Relaxed point defects in Cd2Ta2O7 (Fd-3m)

Each is one defect in a periodic cell, named by the atoms that it adds and removes. Nearby atoms may have rearranged, and its site needn't be the most stable one. Unless it was free, the lattice is the bulk crystal's, which may come from another functional.

One interstitial Fe atom (Cd16FeO56Ta16, atomic moments summing to 3.7 μB), loosely relaxed in r2SCAN:
89
Lattice="0 10.3915 0 -10.3915 0 0 0 0 10.3915" pbc="T T T"
Ta -2.6 2.607 0.002
Ta -7.793 7.818 0.032
O -1.261 3.866 0.703
O -6.588 9.2 0.752
O -5.973 1.436 1.217
O -9.107 1.27 1.277
O -1.895 1.27 1.28
O -3.892 3.286 1.294
O -9.034 4.472 1.261
O -0.725 6.468 1.276
O -9.191 8.525 1.278
O -7.185 6.618 1.434
O -3.979 6.833 1.379
O -4.04 9.836 1.443
O -1.414 9.038 1.904
O -6.363 4.063 1.956
Fe -4.555 5.224 1.958
Cd -7.85 0.003 2.607
Ta -2.583 0.023 2.611
Cd -10.315 2.525 2.626
Ta -5.21 2.517 2.613
Ta -7.823 5.21 2.626
Ta -0.024 7.79 2.585
Cd -2.117 5.142 2.686
Cd -5.26 8.064 2.663
O -9.233 6.411 3.315
O -3.811 1.439 3.372
O -4.553 4.066 3.764
O -1.26 0.694 3.886
O -6.479 1.844 3.885
O -8.465 3.82 3.858
O -1.397 7.1 3.869
O -9.713 9.037 3.905
O -1.114 3.765 4.03
O -6.633 5.942 4.034
O -6.576 9.176 3.977
O -3.348 9.201 3.99
O -9.063 1.234 4.473
O -4.034 6.62 4.586
Cd -2.552 2.548 5.229
Ta -7.799 2.559 5.202
Ta -5.224 5.211 5.225
Cd -7.816 7.795 5.221
Ta -2.631 7.818 5.195
Ta 0.001 10.356 5.205
Cd -5.205 0.003 5.251
Cd -10.325 5.159 5.265
O -6.457 3.822 5.868
O -1.303 9.09 5.923
O -3.86 4.472 6.436
O -7.071 1.236 6.467
O -3.875 1.269 6.507
O -0.695 1.29 6.477
O -9.08 3.283 6.481
O -9.11 6.51 6.513
O -1.908 6.499 6.48
O -9.084 9.649 6.487
O -5.915 6.414 6.633
O -3.876 8.526 6.594
O -1.274 3.884 7.081
O -6.503 9.04 7.114
Cd -5.222 2.524 7.718
Cd -7.863 5.158 7.727
Ta -0.007 2.56 7.799
Ta -2.568 5.18 7.753
Ta -5.184 7.792 7.818
Cd -0.013 7.793 7.806
Ta -7.803 10.358 7.794
Cd -2.588 10.379 7.804
O -9.076 1.29 8.488
O -3.877 6.467 8.517
O -6.629 3.764 8.909
O -6.486 0.694 9.057
O -1.293 1.877 9.084
O -9.681 3.885 9.065
O -3.302 3.866 9.054
O -1.277 5.878 9.069
O -8.522 9.09 9.096
O -1.292 9.097 9.086
O -6.469 7.099 9.189
O -4.503 9.038 9.208
O -3.88 1.27 9.691
O -9.079 6.5 9.701
Cd -5.286 5.141 9.912
Cd -7.827 2.548 10.346
Ta -5.21 0.023 10.379
Ta -10.351 5.179 10.361
Cd -2.562 7.783 10.356
Cd -0.01 10.38 10.381

One interstitial Fe atom (Cd16FeO56Ta16, charge +1, atomic moments summing to 3.1 μB), loosely relaxed in r2SCAN:
89
Lattice="0 10.3915 0 -10.3915 0 0 0 0 10.3915" pbc="T T T"
Cd -0.026 0.016 0.011
Ta -0.039 5.21 0.03
Ta -2.657 2.625 0.056
O -6.447 8.97 0.643
O -1.326 3.876 0.77
O -7.178 6.364 1.075
O -9.112 1.3 1.293
O -1.914 1.261 1.297
O -9.101 4.456 1.316
O -9.054 8.52 1.279
O -3.871 9.66 1.265
O -5.962 1.151 1.358
O -3.957 3.202 1.368
O -3.959 6.708 1.355
O -0.627 6.442 1.459
O -6.461 3.822 1.923
O -1.246 9.054 1.907
Fe -4.636 5.159 2.038
Ta -7.758 5.2 2.534
Cd -7.846 0.032 2.615
Cd -10.354 2.584 2.616
Ta -10.272 7.831 2.642
Cd -5.224 8.049 2.619
Ta -2.56 10.342 2.579
Ta -5.256 2.399 2.664
Cd -2.183 5.249 2.768
O -8.845 6.634 3.317
O -3.946 1.15 3.362
O -6.163 5.883 3.567
O -3.243 8.967 3.841
O -1.33 0.699 3.904
O -4.512 3.818 3.877
O -8.459 4.008 3.926
O -9.648 9.198 3.887
O -6.538 9.191 3.937
O -6.559 1.865 3.972
O -1.145 3.807 4.048
O -1.093 7.083 4.036
O -9.154 1.421 4.508
O -3.671 6.363 4.584
Cd -5.215 0.032 5.245
Ta -0.01 0.071 5.209
Cd -2.585 2.588 5.229
Ta -7.844 2.695 5.247
Ta -5.135 5.203 5.16
Ta -2.522 7.798 5.224
Cd -7.822 7.873 5.219
Cd -10.344 5.195 5.3
O -6.527 4.011 5.863
O -1.267 9.137 5.938
O -5.915 6.638 6.25
O -3.882 8.526 6.45
O -3.895 1.305 6.51
O -0.742 1.352 6.505
O -9.141 3.372 6.539
O -3.924 4.469 6.518
O -9.109 6.563 6.509
O -9.07 9.755 6.466
O -7.112 1.425 6.565
O -1.867 6.569 6.654
O -1.334 3.941 7.143
O -6.49 9.202 7.051
Cd -7.901 5.196 7.746
Ta -5.243 7.836 7.672
Cd -2.615 0.022 7.815
Ta -7.818 0.069 7.801
Cd -5.218 2.588 7.756
Ta -0.066 2.611 7.85
Ta -2.631 5.217 7.833
Cd -0.011 7.858 7.801
O -4.047 6.464 8.434
O -9.126 1.341 8.528
O -6.648 3.81 8.941
O -6.632 7.083 8.886
O -4.513 9.071 9.033
O -6.527 0.701 9.135
O -1.348 1.911 9.118
O -9.745 3.929 9.125
O -3.369 3.891 9.129
O -8.544 9.127 9.053
O -1.317 9.131 9.103
O -1.486 5.905 9.284
O -3.919 1.278 9.705
O -9.245 6.557 9.658
Cd -5.366 5.252 9.975
Ta -7.824 7.794 10.313
Cd -7.839 2.588 10.373
Cd -2.609 7.844 10.378
Ta -5.189 10.351 10.351

One interstitial Fe atom (Cd16FeO56Ta16, charge +3, atomic moments summing to 4.8 μB), loosely relaxed in r2SCAN:
89
Lattice="0 10.3915 0 -10.3915 0 0 0 0 10.3915" pbc="T T T"
Ta -0.023 5.247 0.005
Ta -2.674 2.718 0.081
O -6.309 8.906 0.632
O -1.374 3.996 0.806
O -7.045 6.299 1.08
O -3.761 9.596 1.15
O -9.117 1.307 1.304
O -9.128 4.481 1.325
O -8.922 8.493 1.328
O -5.966 1.106 1.36
O -1.976 1.375 1.354
O -4.008 3.328 1.446
O -3.975 6.341 1.368
O -0.653 6.552 1.385
O -6.447 3.823 1.93
O -1.119 9.174 1.866
Fe -4.849 4.992 2.288
Ta -7.838 5.191 2.549
Ta -2.523 10.339 2.536
Cd -7.87 0.01 2.628
Cd -10.39 2.554 2.631
Ta -10.238 7.878 2.618
Cd -5.201 8.034 2.589
Ta -5.28 2.271 2.687
Cd -2.106 5.31 2.723
O -8.836 6.636 3.313
O -3.958 1.093 3.36
O -6.155 5.85 3.564
O -3.237 8.89 3.7
O -1.358 0.687 3.918
O -4.525 3.805 3.885
O -8.453 3.988 3.927
O -9.642 9.191 3.922
O -6.532 9.175 3.928
O -6.579 1.864 3.983
O -1.185 3.825 4.029
O -1.073 7.08 3.975
O -3.673 6.278 4.442
O -9.186 1.41 4.535
Ta -2.545 7.755 5.13
Ta -0.047 0.046 5.235
Cd -2.587 2.576 5.231
Cd -7.832 7.887 5.229
Cd -5.234 0.01 5.268
Ta -7.891 2.667 5.281
Cd -10.375 5.198 5.319
Ta -5.156 5.187 5.255
O -6.543 3.995 5.857
O -1.328 9.108 5.877
O -5.912 6.642 6.245
O -3.931 8.491 6.316
O -3.912 1.314 6.513
O -0.775 1.33 6.546
O -9.114 6.56 6.516
O -9.141 9.74 6.534
O -7.144 1.416 6.586
O -9.171 3.379 6.558
O -3.951 4.498 6.571
O -1.906 6.535 6.559
O -6.524 9.196 7.043
O -1.365 3.936 7.166
Ta -5.217 7.885 7.642
Ta -7.845 0.05 7.83
Cd -2.587 0.031 7.774
Cd -5.238 2.56 7.793
Cd -7.915 5.199 7.776
Ta -2.606 5.255 7.83
Cd -10.386 7.877 7.785
Ta -0.09 2.604 7.871
O -3.967 6.585 8.477
O -9.163 1.326 8.558
O -6.568 7.085 8.87
O -4.471 9.202 8.899
O -6.626 3.834 8.984
O -6.536 0.695 9.15
O -9.764 3.929 9.144
O -8.487 9.108 9.112
O -1.289 9.153 9.072
O -1.394 1.99 9.17
O -3.4 4.017 9.195
O -1.408 5.976 9.21
O -9.151 6.53 9.691
O -3.973 1.401 9.774
Cd -5.323 5.316 9.921
Ta -7.734 7.763 10.332
Cd -2.577 7.823 10.33
Ta -5.148 10.356 10.31
Cd -10.385 0.027 10.375
Cd -7.843 2.579 10.37
